Relaxed surfaces of LiHg2 (P6222)

Miller indices refer to the conventional cell with roughly a = 5.2 Å, c = 8.0 Å. A slab's termination, or an adsorbate's site, needn't be the most stable one. Unless it was free, the lattice is the bulk crystal's, which may come from another functional.

A (0001) slab (12 Hg and 6 Li atoms), relaxed in r2SCAN:
18
Lattice="5.2033 0 0 -2.6017 4.5062 0 0 0 27.5263" pbc="T T F"
Hg 3.903 0.768 7.07
Hg -1.301 3.738 7.07
Li 1.301 2.253 7.207
Hg 1.317 0.764 9.783
Hg 1.285 3.743 9.783
Li -1.301 2.253 9.854
Li 2.602 0 12.43
Hg 0.001 1.525 12.445
Hg 2.6 2.981 12.445
Hg 3.882 0.761 15.081
Li 1.301 2.253 15.096
Hg -1.28 3.745 15.081
Hg 1.32 0.759 17.743
Li -1.301 2.253 17.672
Hg 1.282 3.748 17.743
Li 2.602 0 20.319
Hg -0.015 1.511 20.457
Hg 2.617 2.996 20.457

A (11-21) slab (30 Hg and 15 Li atoms), relaxed in r2SCAN:
45
Lattice="9.0124 0 0 4.5062 8.4426 0 0 0 24.9027" pbc="T T F"
Hg 3.773 1.478 7.157
Hg 9.778 1.714 7.182
Hg 12.116 6.912 7.33
Li 6.709 1.536 7.406
Hg 8.136 4.258 7.413
Hg 6.154 7.201 7.455
Hg 5.135 4.205 7.702
Li 9.14 7.115 7.657
Li 11.152 4.216 7.766
Hg 8.254 0.503 9.684
Li 2.227 0.566 9.825
Hg 5.252 0.673 9.78
Hg 7.591 6.005 9.939
Hg 10.624 6.138 9.955
Li 4.626 6.151 10.107
Hg 9.65 3.193 10.183
Hg 3.608 3.259 10.199
Li 6.69 3.21 10.314
Hg 8.224 8.065 12.202
Li 11.237 8.121 12.158
Hg 5.214 8.189 12.222
Hg 3.056 5.236 12.451
Hg 6.137 5.236 12.451
Li 9.139 5.236 12.451
Hg 5.214 2.282 12.681
Li 2.225 2.351 12.745
Hg 8.224 2.406 12.701
Li 6.69 7.261 14.588
Hg 12.621 7.212 14.703
Hg 9.65 7.278 14.72
Li 4.626 4.32 14.796
Hg 10.624 4.333 14.948
Hg 7.591 4.467 14.964
Hg 0.746 1.356 15.123
Li 6.733 1.463 15.078
Hg 3.747 1.526 15.219
Li 11.152 6.255 17.137
Li 9.14 3.357 17.246
Hg 5.135 6.266 17.201
Hg 6.154 3.271 17.448
Li 2.203 0.493 17.497
Hg 8.136 6.213 17.49
Hg 3.104 3.559 17.573
Hg 5.272 0.315 17.721
Hg 8.279 0.551 17.746

A (10-13) slab (30 Hg and 15 Li atoms), relaxed in r2SCAN with the first 18 atoms held:
45
Lattice="5.2033 0 0 2.6017 15.7246 0 0 0 25.2589" pbc="T T F"
Li 3.902 2.165 10.523
Li 3.902 7.407 10.523
Hg 2.602 12.022 10.895
Hg 1.281 0.884 11.284
Hg 1.321 6.125 11.284
Li 5.203 10.711 11.673
Hg 3.883 4.814 12.063
Hg 6.524 15.298 12.063
Hg 2.602 9.401 12.452
Li 1.301 3.533 12.824
Li 3.902 14.016 12.824
Hg 5.203 8.148 13.196
Hg 3.922 2.251 13.586
Hg 6.484 12.734 13.586
Li 2.602 6.837 13.975
Hg 1.281 0.94 14.364
Hg 3.922 11.424 14.364
Hg 5.203 5.527 14.754
Li 2.5 2.467 7.383
Hg 3.483 12.879 7.513
Hg 3.987 7.232 7.743
Hg 5.132 1.299 7.772
Li 1.413 5.894 8.426
Li 6.459 11.312 8.448
Hg 5.153 15.661 8.457
Hg 4.04 4.41 8.655
Hg 3.921 10.059 8.879
Hg 6.518 8.596 9.471
Li 2.541 14.61 9.596
Hg 1.391 3.423 9.799
Hg 5.208 13.262 10.166
Li 6.466 10.157 14.812
Li 6.461 15.375 14.957
Hg 2.59 4.26 15.491
Hg 3.891 14.157 15.881
Li 5.052 2.886 16.12
Hg 3.806 8.973 16.137
Hg 1.246 7.505 16.753
Hg 6.427 13.245 17.017
Li 3.796 6.27 17.163
Li 3.755 11.695 17.226
Hg 2.291 1.843 17.329
Hg 6.341 10.368 17.649
Hg 4.839 0.408 17.702
Hg 0.79 4.692 18.161

A (11-24) slab (42 Hg and 21 Li atoms), relaxed in r2SCAN:
63
Lattice="9.0124 0 0 0 13.1456 0 0 0 24.2313" pbc="T T F"
Hg 0.705 11.64 7.067
Hg 3.667 11.643 7.121
Hg 2.932 7.302 7.216
Hg 3.978 2.461 7.298
Li 6.705 11.636 7.422
Hg 1.006 2.058 7.575
Hg 5.944 6.874 7.6
Li 0.071 6.99 7.59
Li 6.8 2.284 7.843
Hg 8.212 9.47 8.607
Hg 1.665 4.854 8.702
Hg 5.241 9.6 8.745
Hg 7.666 4.784 8.807
Li 2.153 9.541 8.927
Hg 8.217 0.203 9.15
Li 4.572 4.801 9.069
Hg 5.184 0.252 9.157
Li 2.243 0.167 9.414
Hg 0.688 7.476 10.344
Hg 3.705 7.452 10.317
Hg 3.009 2.786 10.484
Li 6.722 7.525 10.483
Li 0.042 2.816 10.566
Hg 6.073 2.858 10.594
Hg 0.676 11.269 10.781
Hg 3.677 11.311 10.797
Li 6.722 11.293 10.791
Hg 8.2 5.396 11.85
Li 2.193 5.463 11.853
Hg 5.229 5.469 11.889
Hg 1.507 0.788 12.116
Li 4.54 0.788 12.116
Hg 7.525 0.788 12.116
Hg 5.229 9.253 12.343
Li 2.193 9.259 12.379
Hg 8.2 9.326 12.381
Hg 3.677 3.411 13.434
Li 6.722 3.429 13.44
Hg 0.676 3.453 13.451
Hg 6.073 11.864 13.637
Li 6.722 7.197 13.749
Li 0.042 11.906 13.666
Hg 3.009 11.935 13.747
Hg 0.688 7.246 13.887
Hg 3.705 7.27 13.915
Li 2.243 1.409 14.818
Hg 5.184 1.325 15.074
Hg 8.217 1.373 15.082
Li 4.572 9.921 15.162
Li 2.153 5.181 15.304
Hg 7.666 9.938 15.425
Hg 5.241 5.122 15.487
Hg 1.665 9.868 15.529
Hg 8.212 5.252 15.624
Li 6.8 12.438 16.389
Li 0.071 7.732 16.642
Hg 5.944 7.848 16.631
Hg 1.006 12.664 16.657
Li 6.705 3.086 16.81
Hg 3.978 12.261 16.933
Hg 2.932 7.42 17.016
Hg 3.667 3.079 17.11
Hg 0.705 3.082 17.165
